Relaxed structures from a DFT study of a vacancy of Zr in free-standing monolayer ZrNCl (β)

They can include metastable forms and reference structures, such as a clean host or a free molecule. Learned potentials proposed many of the starting structures, and made any amorphous part.

A slab (Cl54N54Zr53, charge +1, net moment 1 μB), relaxed in HSE06:
161
Lattice="16.2183 9.3637 0 -16.2183 9.3637 0 0 0 22" pbc="T T F"
Cl -3.709 2.18 7.787
Cl 0.007 2.05 7.959
Cl 3.614 2.116 7.98
Cl -1.825 5.137 8.024
Cl -8.968 5.176 7.988
Cl -5.385 5.193 8.011
Cl 1.774 5.243 7.962
Cl 5.399 5.22 7.977
Cl 8.99 5.205 7.976
Cl -10.789 8.299 7.964
Cl -7.193 8.306 7.987
Cl -3.604 8.317 7.992
Cl -0.014 8.345 7.984
Cl 3.61 8.34 7.983
Cl 7.222 8.33 7.989
Cl 10.864 8.373 8.005
Cl -9.01 11.438 7.976
Cl -5.418 11.433 7.981
Cl -1.815 11.442 7.99
Cl 1.811 11.442 7.989
Cl 5.434 11.435 7.991
Cl 9.038 11.439 8.008
Cl -0.014 14.529 8.009
Cl 3.633 14.547 7.972
Cl -3.634 14.568 7.965
Cl -1.704 17.708 8.029
Cl 1.579 17.791 8.19
Zr -2.059 1.229 9.334
Zr 1.948 1.128 9.809
Zr -7.208 4.162 9.799
Zr -3.636 4.224 9.836
Zr 0.007 4.216 9.769
Zr 3.618 4.207 9.773
Zr 7.192 4.154 9.778
Zr -8.996 7.271 9.781
Zr -5.419 7.302 9.793
Zr -1.803 7.329 9.791
Zr 1.809 7.32 9.77
Zr 5.404 7.291 9.785
Zr 8.982 7.264 9.781
Zr -10.78 10.397 9.778
Zr -7.217 10.399 9.782
Zr -3.618 10.406 9.789
Zr 0.002 10.421 9.793
Zr 3.615 10.406 9.789
Zr 7.2 10.401 9.796
Zr 10.763 10.401 9.827
Zr -5.434 13.506 9.768
Zr -1.831 13.485 9.793
Zr 1.833 13.483 9.797
Zr 5.427 13.514 9.786
Zr -3.632 16.616 9.76
Zr 3.643 16.62 9.781
Zr 0.014 16.433 9.879
N 5.393 3.124 10.221
N 1.779 3.213 10.181
N -7.193 6.226 10.245
N 7.194 6.237 10.23
N 10.79 6.229 10.205
N -3.608 6.272 10.247
N 0 6.283 10.212
N 3.598 6.268 10.226
N -12.562 9.349 10.17
N -9.001 9.347 10.229
N -5.414 9.367 10.239
N -1.807 9.385 10.241
N 1.805 9.386 10.234
N 5.414 9.363 10.242
N 9.004 9.353 10.243
N 12.692 9.474 10.237
N -7.231 12.476 10.224
N -3.634 12.477 10.231
N -0.004 12.487 10.243
N 3.635 12.471 10.238
N 7.235 12.476 10.245
N 1.864 15.544 10.202
N -1.89 15.564 10.209
N 5.444 15.582 10.22
N -1.849 2.995 10.302
N -5.373 3.11 10.255
N 15.854 9.471 10.66
N 14.983 9.642 11.412
N 1.934 1.13 11.789
N -7.176 4.143 11.949
N -0.035 4.247 11.888
N 3.594 4.174 11.919
N 7.188 4.155 11.93
N -12.573 7.264 11.885
N -8.991 7.273 11.933
N -5.415 7.297 11.95
N -1.803 7.312 11.94
N 1.807 7.311 11.926
N 5.399 7.28 11.938
N 8.99 7.267 11.929
N 12.539 7.285 11.876
N -10.808 10.399 11.928
N -7.22 10.403 11.937
N -3.617 10.407 11.943
N 0 10.412 11.945
N 3.615 10.399 11.945
N 7.212 10.397 11.95
N -5.438 13.514 11.92
N -1.825 13.499 11.942
N 1.824 13.49 11.949
N 5.432 13.512 11.937
N 0 16.377 11.865
N -3.593 4.22 11.96
N 10.818 10.36 11.95
Zr 1.794 3.094 12.353
Zr 5.381 3.105 12.374
Zr -1.746 3.317 12.433
Zr -10.802 6.239 12.383
Zr -7.209 6.242 12.4
Zr 3.597 6.243 12.387
Zr 7.184 6.224 12.388
Zr -3.616 6.306 12.407
Zr 0.02 6.317 12.379
Zr 12.58 9.229 12.393
Zr 8.988 9.339 12.4
Zr -12.653 9.351 12.374
Zr -9.025 9.356 12.392
Zr -5.423 9.381 12.399
Zr -1.804 9.397 12.399
Zr 1.809 9.388 12.395
Zr 5.403 9.358 12.4
Zr -7.237 12.475 12.384
Zr -3.623 12.485 12.394
Zr 0.005 12.499 12.398
Zr 3.62 12.484 12.404
Zr 7.215 12.479 12.4
Zr 10.819 12.477 12.398
Zr -5.451 15.567 12.37
Zr -1.788 15.59 12.403
Zr 1.815 15.603 12.414
Cl -0.142 2.02 13.888
Cl -3.421 1.984 14.023
Cl 14.258 8.288 14.1
Cl 1.94 17.605 14.114
Cl 3.563 2.088 14.163
Cl -8.979 5.187 14.184
Cl -5.377 5.179 14.197
Cl -1.791 5.245 14.201
Cl 1.764 5.204 14.158
Cl 5.386 5.196 14.176
Cl 8.99 5.196 14.177
Cl -10.781 8.31 14.166
Cl -7.204 8.32 14.189
Cl -3.607 8.335 14.198
Cl 0.002 8.335 14.189
Cl 3.601 8.315 14.187
Cl 7.21 8.31 14.19
Cl 10.803 8.308 14.165
Cl -9.025 11.445 14.179
Cl -1.818 11.44 14.191
Cl 1.812 11.43 14.195
Cl 5.429 11.432 14.194
Cl 9.062 11.427 14.191
Cl -5.425 11.45 14.185
Cl -0.016 14.521 14.213
Cl 3.651 14.538 14.181
Cl -3.658 14.565 14.164

A slab (Cl54N54Zr53), relaxed in HSE06:
161
Lattice="16.2183 9.3637 0 -16.2183 9.3637 0 0 0 22" pbc="T T F"
Cl -3.673 2.174 7.806
Cl 0.011 2.093 7.9
Cl 3.589 2.107 7.939
Cl -8.974 5.185 7.931
Cl -5.384 5.204 7.949
Cl 1.78 5.248 7.916
Cl 5.391 5.215 7.922
Cl 8.982 5.192 7.913
Cl -10.805 8.306 7.915
Cl -7.201 8.31 7.93
Cl -3.602 8.325 7.936
Cl 3.611 8.343 7.93
Cl 7.214 8.329 7.927
Cl 10.824 8.338 7.915
Cl -0.007 8.353 7.931
Cl -9.023 11.435 7.922
Cl -5.42 11.431 7.924
Cl -1.808 11.444 7.939
Cl 1.813 11.449 7.94
Cl 5.432 11.44 7.935
Cl 9.036 11.448 7.941
Cl -3.628 14.551 7.908
Cl 3.626 14.555 7.925
Cl -1.812 5.166 7.966
Cl -0.004 14.537 7.97
Cl -1.734 17.683 7.951
Cl 1.583 17.779 8.125
Zr -1.939 1.192 9.413
Zr -7.197 4.161 9.744
Zr 0.007 4.221 9.73
Zr 3.608 4.198 9.731
Zr 7.188 4.154 9.726
Zr -9.002 7.272 9.733
Zr -5.415 7.298 9.74
Zr -1.802 7.328 9.744
Zr 1.812 7.323 9.727
Zr 5.407 7.292 9.734
Zr 8.992 7.268 9.719
Zr -10.807 10.395 9.734
Zr -7.225 10.398 9.732
Zr -3.618 10.409 9.74
Zr 0.005 10.427 9.75
Zr 3.622 10.413 9.742
Zr 7.218 10.403 9.741
Zr 10.801 10.397 9.746
Zr -5.433 13.507 9.717
Zr 5.428 13.519 9.738
Zr -3.627 16.617 9.694
Zr 3.626 16.629 9.744
Zr 1.881 1.111 9.776
Zr -3.619 4.208 9.773
Zr -1.824 13.495 9.751
Zr 1.828 13.503 9.758
Zr -0.005 16.477 9.874
N 1.773 3.206 10.144
N -12.594 9.354 10.131
N 12.65 9.405 10.137
N -5.435 15.585 10.144
N -5.369 3.12 10.195
N 5.388 3.122 10.17
N -10.778 6.223 10.171
N -7.194 6.229 10.188
N 7.194 6.236 10.171
N -3.605 6.271 10.191
N 0.005 6.296 10.168
N 3.6 6.266 10.177
N -9.015 9.35 10.177
N -5.418 9.367 10.184
N -1.805 9.389 10.191
N 1.811 9.392 10.187
N 5.423 9.366 10.187
N 9.021 9.356 10.176
N -7.235 12.473 10.169
N -3.633 12.476 10.179
N 0.001 12.489 10.2
N 3.635 12.478 10.189
N 7.237 12.479 10.186
N -1.884 15.559 10.172
N 1.861 15.559 10.174
N -1.818 3.05 10.27
N 15.789 9.366 10.506
N 14.844 9.525 11.259
N 1.905 1.126 11.758
N 12.538 7.262 11.823
N -7.172 4.143 11.892
N -3.591 4.221 11.909
N 3.593 4.174 11.875
N 7.186 4.156 11.877
N -0.019 4.266 11.859
N -12.568 7.27 11.851
N -8.99 7.274 11.883
N -5.415 7.296 11.896
N -1.804 7.315 11.894
N 1.816 7.317 11.883
N 5.404 7.283 11.886
N 8.992 7.271 11.868
N -10.821 10.399 11.881
N -7.225 10.401 11.885
N -3.62 10.404 11.893
N 0.004 10.411 11.902
N 3.626 10.402 11.896
N 7.231 10.398 11.892
N 10.853 10.365 11.876
N -5.44 13.511 11.868
N -1.825 13.489 11.902
N 1.829 13.488 11.911
N 5.438 13.514 11.888
N 0.001 16.348 11.865
Zr 1.786 3.091 12.312
Zr 5.378 3.107 12.323
Zr -10.802 6.242 12.333
Zr -7.206 6.238 12.342
Zr 3.602 6.244 12.337
Zr 7.192 6.231 12.328
Zr 0.023 6.323 12.335
Zr 12.669 9.226 12.277
Zr 9.028 9.345 12.328
Zr -12.672 9.356 12.33
Zr -9.032 9.357 12.337
Zr -5.426 9.379 12.342
Zr -1.804 9.398 12.348
Zr 1.818 9.392 12.346
Zr 5.421 9.361 12.342
Zr -7.237 12.477 12.327
Zr -3.625 12.485 12.342
Zr 7.227 12.479 12.34
Zr 10.835 12.465 12.33
Zr -5.445 15.577 12.313
Zr -1.743 3.318 12.377
Zr -3.616 6.3 12.35
Zr 0.005 12.501 12.355
Zr 3.627 12.486 12.352
Zr -1.793 15.589 12.37
Zr 1.815 15.599 12.383
Cl -0.149 2.016 13.842
Cl -3.412 1.978 13.963
Cl 3.563 2.091 14.125
Cl -8.972 5.187 14.136
Cl -5.378 5.183 14.146
Cl 1.777 5.217 14.125
Cl 5.392 5.2 14.13
Cl 8.986 5.197 14.126
Cl -14.266 8.236 14.096
Cl -10.771 8.313 14.126
Cl -7.204 8.32 14.14
Cl 0.005 8.34 14.149
Cl 3.615 8.321 14.141
Cl 7.221 8.314 14.133
Cl 10.814 8.314 14.093
Cl 14.242 8.251 14.09
Cl -9.027 11.446 14.131
Cl -5.433 11.445 14.137
Cl 5.444 11.43 14.145
Cl 9.075 11.426 14.133
Cl -3.671 14.545 14.125
Cl 3.666 14.529 14.146
Cl -1.794 5.256 14.158
Cl -3.612 8.336 14.151
Cl -1.822 11.428 14.151
Cl 1.823 11.423 14.155
Cl -0.013 14.487 14.194

A slab (Cl54N54Zr53, charge -1, net moment 1 μB), relaxed in r2SCAN+rVV10:
161
Lattice="16.2167 9.3627 0 -16.2167 9.3627 0 0 0 22" pbc="T T F"
Cl -3.692 2.169 7.766
Cl 0.032 2.096 7.871
Cl -9 5.199 7.928
Cl -5.403 5.22 7.918
Cl -1.805 5.199 7.918
Cl 1.794 5.222 7.921
Cl 5.382 5.193 7.934
Cl -10.84 8.319 7.949
Cl -7.22 8.319 7.932
Cl -3.607 8.331 7.923
Cl 3.605 8.336 7.929
Cl 7.195 8.32 7.917
Cl 10.784 8.311 7.872
Cl -0.001 8.351 7.922
Cl -9.041 11.429 7.941
Cl -5.427 11.43 7.923
Cl -1.804 11.45 7.933
Cl 5.41 11.447 7.932
Cl 9.004 11.449 7.912
Cl 1.807 11.458 7.942
Cl -7.243 14.542 7.911
Cl -3.623 14.539 7.897
Cl 3.602 14.578 7.946
Cl -1.763 17.647 7.868
Cl 3.561 2.073 7.995
Cl 0.001 14.568 7.981
Cl 1.604 17.788 8.133
Zr -1.908 1.118 9.389
Zr 7.178 4.145 9.744
Zr -7.2 4.16 9.733
Zr -3.603 4.184 9.724
Zr 0 4.192 9.713
Zr -5.413 7.288 9.738
Zr -1.801 7.313 9.731
Zr 1.807 7.309 9.736
Zr 5.398 7.284 9.741
Zr 8.992 7.267 9.712
Zr -7.235 10.393 9.747
Zr -3.616 10.41 9.74
Zr 3.611 10.421 9.75
Zr 7.214 10.402 9.737
Zr 10.807 10.393 9.703
Zr -5.43 13.508 9.724
Zr -3.623 16.623 9.668
Zr 3.588 4.165 9.762
Zr -9.016 7.276 9.753
Zr -10.85 10.387 9.778
Zr 0.004 10.429 9.75
Zr -1.812 13.519 9.754
Zr 1.807 13.542 9.775
Zr 5.413 13.527 9.752
Zr 3.596 16.645 9.793
Zr 1.766 1.069 9.919
Zr -0.035 16.603 9.916
N 10.787 6.226 10.146
N 12.631 9.379 10.067
N -5.375 3.121 10.161
N -1.81 3.054 10.177
N 5.381 3.114 10.21
N 1.759 3.176 10.199
N -7.2 6.231 10.191
N 7.192 6.233 10.181
N -3.602 6.251 10.178
N 0 6.279 10.169
N 3.595 6.253 10.193
N -12.635 9.348 10.22
N -9.029 9.352 10.205
N -5.419 9.361 10.19
N -1.805 9.384 10.189
N 1.807 9.386 10.195
N 5.415 9.368 10.192
N 9.022 9.356 10.164
N -7.234 12.471 10.186
N -3.626 12.481 10.184
N 0 12.495 10.211
N 3.615 12.491 10.205
N 7.226 12.48 10.187
N -1.867 15.583 10.181
N 1.819 15.602 10.218
N 5.426 15.59 10.203
N 15.865 9.507 10.498
N 14.901 9.78 11.374
N 12.564 7.291 11.821
N 1.931 1.15 11.916
N -7.166 4.136 11.894
N -3.556 4.166 11.881
N -0.042 4.233 11.863
N 3.596 4.18 11.924
N 7.19 4.158 11.91
N -8.986 7.269 11.917
N -5.4 7.278 11.905
N -1.808 7.305 11.896
N 1.801 7.307 11.903
N 5.404 7.286 11.906
N 8.999 7.276 11.875
N -10.818 10.396 11.941
N -7.218 10.397 11.912
N -3.617 10.403 11.906
N -0.001 10.411 11.917
N 3.62 10.404 11.916
N 7.24 10.394 11.901
N 10.891 10.364 11.851
N -5.433 13.521 11.887
N -1.822 13.501 11.919
N 1.815 13.509 11.942
N 5.434 13.506 11.915
N -0.019 16.426 11.921
N 3.643 16.62 11.922
Zr 12.785 9.275 12.223
Zr -1.722 3.168 12.305
Zr 10.795 6.241 12.327
Zr -3.596 6.251 12.349
Zr 0 6.287 12.349
Zr 9.062 9.351 12.331
Zr 10.86 12.445 12.314
Zr 1.782 3.107 12.402
Zr 5.379 3.109 12.378
Zr -7.195 6.225 12.358
Zr 3.597 6.247 12.366
Zr 7.199 6.238 12.352
Zr -12.665 9.357 12.429
Zr -9.026 9.353 12.377
Zr -5.416 9.363 12.36
Zr -1.807 9.385 12.361
Zr 1.809 9.383 12.366
Zr 5.425 9.365 12.36
Zr -7.227 12.481 12.357
Zr -3.62 12.49 12.359
Zr -0.001 12.504 12.38
Zr 3.615 12.491 12.379
Zr 7.234 12.472 12.354
Zr -1.795 15.61 12.403
Zr 1.787 15.625 12.435
Zr 5.412 15.598 12.377
Cl -0.097 2.132 14.017
Cl 12.808 11.322 13.984
Cl -1.81 5.209 14.141
Cl 14.253 8.241 14.13
Cl 10.824 8.323 14.102
Cl 9.095 11.417 14.14
Cl 3.618 2.125 14.227
Cl -8.956 5.169 14.172
Cl -5.357 5.156 14.151
Cl 1.769 5.244 14.171
Cl 5.405 5.22 14.176
Cl 8.999 5.21 14.155
Cl -10.747 8.3 14.195
Cl -7.182 8.307 14.175
Cl -3.605 8.318 14.167
Cl -0.01 8.332 14.171
Cl 3.611 8.326 14.173
Cl 7.232 8.32 14.154
Cl -9 11.45 14.182
Cl -5.419 11.443 14.167
Cl -1.824 11.428 14.179
Cl 1.813 11.42 14.188
Cl 5.449 11.421 14.174
Cl -0.022 14.493 14.234
Cl 3.663 14.509 14.198
Cl -3.669 14.551 14.154
Cl 1.95 17.59 14.196

A slab (Cl54N54Zr53, charge -1, net moment 1 μB), relaxed in r2SCAN+rVV10:
161
Lattice="16.2167 9.3627 0 -16.2167 9.3627 0 0 0 22" pbc="T T F"
Cl -14.25 8.303 7.679
Cl 3.636 2.109 7.902
Cl 0 2.156 7.886
Cl -5.381 5.177 7.929
Cl -1.819 5.24 7.911
Cl 5.422 5.221 7.912
Cl 1.813 5.285 7.885
Cl -10.726 8.299 7.86
Cl -7.166 8.314 7.913
Cl -3.6 8.34 7.929
Cl 7.217 8.319 7.927
Cl -0.015 8.382 7.912
Cl 3.605 8.362 7.912
Cl -8.978 11.448 7.914
Cl 5.416 11.434 7.909
Cl 9.034 11.409 7.933
Cl -5.378 11.471 7.944
Cl 1.767 11.468 7.916
Cl -0.064 14.489 7.868
Cl 3.632 14.523 7.859
Cl 7.257 14.529 7.896
Cl -7.175 14.557 7.941
Cl -1.908 17.604 7.854
Cl 10.816 8.27 7.961
Cl 12.621 11.388 7.975
Cl -1.822 11.48 7.96
Cl -3.469 14.623 8.076
Zr 0.14 16.831 9.322
Zr -12.552 7.271 9.639
Zr 1.827 1.088 9.733
Zr 0.001 4.196 9.704
Zr 3.589 4.181 9.719
Zr 7.189 4.152 9.739
Zr -8.973 7.265 9.705
Zr -5.386 7.259 9.739
Zr -1.802 7.29 9.735
Zr 1.799 7.306 9.719
Zr 5.396 7.288 9.732
Zr -10.807 10.392 9.706
Zr -7.208 10.389 9.737
Zr -0.008 10.41 9.743
Zr 3.604 10.418 9.724
Zr 7.22 10.394 9.738
Zr 5.432 13.51 9.698
Zr 9.042 13.499 9.736
Zr 1.801 13.552 9.684
Zr -1.754 1.024 9.819
Zr -3.566 4.135 9.757
Zr 8.992 7.275 9.751
Zr 12.6 7.289 9.833
Zr -3.61 10.391 9.753
Zr 10.83 10.377 9.77
Zr -5.422 13.514 9.781
Zr -1.793 13.496 9.826
N -16.149 9.331 9.95
N 1.789 3.208 10.125
N -10.761 6.215 10.129
N -12.572 9.304 10.093
N 1.813 15.656 10.06
N -1.766 3.136 10.17
N -7.182 6.218 10.177
N -3.591 6.233 10.193
N 7.191 6.233 10.189
N 10.792 6.236 10.223
N 0.001 6.304 10.163
N 3.599 6.27 10.171
N -8.996 9.345 10.162
N 9.014 9.347 10.205
N 12.593 9.271 10.212
N -5.404 9.351 10.193
N -1.801 9.383 10.199
N 1.794 9.398 10.178
N 5.404 9.375 10.182
N -10.816 12.479 10.167
N -7.212 12.475 10.198
N -3.596 12.477 10.226
N -0.027 12.509 10.208
N 3.591 12.506 10.15
N 7.225 12.47 10.174
N 10.83 12.457 10.202
N -1.474 15.763 10.425
N -0.493 16.142 11.305
N 2.008 1.179 11.777
N 1.793 13.57 11.842
N 3.612 16.569 11.799
N -3.591 4.155 11.918
N 0.001 4.225 11.863
N 3.613 4.189 11.887
N -8.997 7.263 11.875
N -5.402 7.267 11.907
N -1.808 7.302 11.904
N 1.808 7.319 11.887
N 5.398 7.297 11.899
N 8.975 7.269 11.919
N -10.807 10.386 11.865
N -7.218 10.385 11.902
N -3.618 10.384 11.923
N -0.001 10.438 11.911
N 3.604 10.431 11.887
N 7.213 10.399 11.905
N 10.82 10.381 11.931
N 14.267 10.469 11.869
N -9.027 13.511 11.903
N -5.427 13.5 11.936
N 5.413 13.51 11.866
N 9.023 13.506 11.902
N -1.855 13.527 11.964
N -3.637 16.543 11.955
Zr 1.8 15.653 12.19
Zr 1.786 3.103 12.344
Zr 5.365 3.098 12.333
Zr -7.202 6.221 12.348
Zr 0.006 6.242 12.345
Zr 3.589 6.245 12.348
Zr -9.036 9.343 12.333
Zr -12.674 9.367 12.284
Zr 1.805 9.378 12.347
Zr 3.605 12.513 12.317
Zr 7.22 12.478 12.346
Zr 5.408 15.593 12.307
Zr -5.371 3.101 12.367
Zr -1.752 3.077 12.378
Zr -3.587 6.22 12.365
Zr 7.17 6.231 12.36
Zr 10.738 6.222 12.395
Zr -5.423 9.332 12.363
Zr -1.799 9.356 12.369
Zr 5.402 9.374 12.351
Zr 9.017 9.359 12.376
Zr 12.681 9.375 12.413
Zr -3.646 12.434 12.396
Zr -7.248 12.457 12.366
Zr 0.005 12.505 12.372
Zr -2.007 15.526 12.676
Cl 1.597 17.613 13.791
Cl 0.031 2.258 14.136
Cl -10.846 8.28 14.115
Cl 1.803 11.504 14.146
Cl 5.395 11.465 14.149
Cl 3.569 14.584 14.086
Cl 7.195 14.552 14.145
Cl -5.413 5.197 14.171
Cl 5.398 5.21 14.163
Cl 8.965 5.176 14.185
Cl -1.803 5.257 14.168
Cl 1.822 5.276 14.155
Cl -7.225 8.301 14.16
Cl -3.611 8.326 14.176
Cl 7.186 8.326 14.171
Cl 10.762 8.277 14.195
Cl 0.008 8.365 14.163
Cl 3.602 8.365 14.158
Cl -12.584 11.433 14.162
Cl -9.026 11.417 14.157
Cl -5.436 11.404 14.186
Cl -1.802 11.449 14.188
Cl 8.997 11.437 14.173
Cl 12.591 11.44 14.215
Cl 0.038 14.615 14.151
Cl -1.882 17.562 14.198
Cl -3.725 14.448 14.321

A slab (Cl54N54Zr53, charge -2), relaxed in r2SCAN+rVV10:
161
Lattice="16.2167 9.3627 0 -16.2167 9.3627 0 0 0 22" pbc="T T F"
Cl -3.726 2.151 7.729
Cl 0.053 2.08 7.844
Cl -1.776 17.639 7.844
Cl -9.021 5.208 7.931
Cl -5.424 5.233 7.897
Cl 1.816 5.228 7.904
Cl 5.386 5.19 7.938
Cl -1.802 5.262 7.857
Cl -7.23 8.326 7.936
Cl -3.614 8.347 7.916
Cl 3.601 8.346 7.929
Cl 7.18 8.318 7.916
Cl 10.758 8.291 7.857
Cl 0.006 8.37 7.915
Cl -5.428 11.433 7.929
Cl 8.972 11.443 7.897
Cl -1.802 11.465 7.938
Cl 5.391 11.46 7.936
Cl -7.246 14.535 7.915
Cl -3.621 14.538 7.904
Cl 3.58 2.07 8.003
Cl -10.857 8.325 7.969
Cl -9.04 11.428 7.952
Cl 1.8 11.477 7.952
Cl -0.003 14.589 8.003
Cl 3.578 14.602 7.969
Cl -14.626 8.444 8.172
Zr -1.9 1.097 9.392
Zr -7.203 4.158 9.73
Zr -3.594 4.175 9.684
Zr 0.004 4.191 9.672
Zr -5.408 7.28 9.742
Zr -1.8 7.308 9.718
Zr 1.802 7.308 9.741
Zr 5.392 7.287 9.748
Zr 8.987 7.267 9.718
Zr -3.615 10.412 9.748
Zr 7.207 10.406 9.742
Zr 10.803 10.387 9.684
Zr -5.429 13.51 9.741
Zr -3.628 16.626 9.672
Zr 7.177 4.142 9.76
Zr 3.586 4.156 9.773
Zr -12.643 7.299 9.834
Zr -9.023 7.278 9.771
Zr -10.87 10.384 9.804
Zr -7.237 10.39 9.763
Zr 0.001 10.439 9.76
Zr 3.6 10.435 9.763
Zr -1.807 13.541 9.773
Zr 5.402 13.537 9.771
Zr 1.788 13.584 9.804
Zr 1.712 1.079 9.987
N -1.799 3.114 10.038
N 12.62 9.363 10.038
Zr -0.079 16.702 9.987
N -5.388 3.11 10.13
N 5.384 3.112 10.228
N 1.771 3.176 10.206
N -10.8 6.235 10.224
N -7.203 6.233 10.189
N -3.596 6.241 10.161
N 7.186 6.232 10.186
N 10.781 6.227 10.154
N -0.002 6.274 10.154
N 3.593 6.256 10.194
N -9.034 9.354 10.22
N -5.417 9.355 10.195
N -1.804 9.385 10.186
N 1.802 9.39 10.199
N 5.406 9.376 10.195
N 9.014 9.356 10.161
N -7.232 12.469 10.199
N -3.622 12.485 10.194
N -0.003 12.506 10.228
N 3.598 12.509 10.22
N 7.216 12.484 10.189
N -1.866 15.603 10.206
N -12.653 9.353 10.263
N 1.789 15.643 10.263
N -0.384 0.221 10.519
N -1.396 0.806 11.48
N -3.524 4.104 11.838
N -0.042 4.19 11.832
N 12.566 7.304 11.833
N 10.9 10.362 11.838
N -7.161 4.134 11.888
N 3.607 4.191 11.939
N 7.195 4.161 11.924
N -8.982 7.268 11.932
N -5.384 7.257 11.904
N -1.808 7.295 11.88
N 1.788 7.301 11.902
N 5.402 7.293 11.911
N 8.995 7.28 11.88
N -7.211 10.391 11.926
N -3.616 10.4 11.911
N -0.006 10.413 11.924
N 3.612 10.411 11.926
N 7.24 10.396 11.904
N -5.43 13.526 11.902
N -1.826 13.505 11.939
N 5.431 13.507 11.932
N 1.944 1.172 11.984
N -12.576 7.261 11.965
N -10.812 10.399 11.968
N 1.804 13.526 11.968
N -0.044 16.455 11.984
Zr -1.655 2.966 12.195
Zr 12.82 9.312 12.195
Zr -5.327 3.075 12.287
Zr -3.568 6.189 12.33
Zr -0.02 6.243 12.335
Zr 10.799 6.258 12.335
Zr 9.072 9.358 12.33
Zr 1.786 3.124 12.437
Zr 5.382 3.115 12.395
Zr -10.806 6.239 12.396
Zr -7.183 6.216 12.355
Zr 7.199 6.244 12.358
Zr 3.591 6.253 12.367
Zr -5.406 9.344 12.362
Zr -9.021 9.352 12.39
Zr -1.808 9.369 12.358
Zr 1.798 9.376 12.368
Zr 5.421 9.371 12.362
Zr -7.221 12.48 12.368
Zr -3.62 12.488 12.367
Zr -0.007 12.507 12.395
Zr 3.607 12.498 12.39
Zr 7.241 12.475 12.355
Zr -1.813 15.616 12.437
Zr -12.664 9.37 12.468
Zr 1.769 15.644 12.468
Cl -3.397 1.961 13.978
Cl -0.025 2.262 14.141
Cl -5.337 5.134 14.139
Cl -1.807 5.226 14.125
Cl 10.786 8.314 14.126
Cl 14.244 8.252 14.141
Cl 9.101 11.417 14.139
Cl -8.943 5.163 14.185
Cl 5.413 5.236 14.192
Cl 8.999 5.214 14.168
Cl 1.776 5.272 14.179
Cl -10.728 8.3 14.227
Cl -7.166 8.295 14.187
Cl -3.599 8.305 14.162
Cl -0.016 8.325 14.168
Cl 3.606 8.332 14.181
Cl 7.224 8.327 14.162
Cl -5.413 11.436 14.181
Cl -1.828 11.419 14.192
Cl 1.806 11.415 14.203
Cl 5.449 11.42 14.187
Cl -8.983 11.453 14.203
Cl 3.664 14.503 14.228
Cl -3.678 14.55 14.179
Cl 3.658 2.148 14.271
Cl -14.255 8.23 14.252
Cl -0.032 14.483 14.271
